Relaxed crystal structures

Hf2GeO6 (C2/m), relaxed in r2SCAN+U:
{"group": "C2/m", "cell": {"a": 15.017, "b": 3.187, "c": 4.129, "beta": 104.82}, "sites": [["Hf", "4i", 0.3313, 0, 0.3309], ["Ge", "2a", 0, 0, 0], ["O", "4i", 0.0972, 0, 0.8076], ["O", "4i", 0.2647, 0, 0.7525], ["O", "4i", 0.4429, 0, 0.736]]}

Hf2TiO6 (C2/m), relaxed in r2SCAN+U:
{"group": "C2/m", "cell": {"a": 15.298, "b": 3.221, "c": 4.109, "beta": 104.99}, "sites": [["Hf", "4i", 0.3295, 0, 0.3307], ["Ti", "2a", 0, 0, 0], ["O", "4i", 0.1012, 0, 0.7989], ["O", "4i", 0.2673, 0, 0.7556], ["O", "4i", 0.4417, 0, 0.734]]}
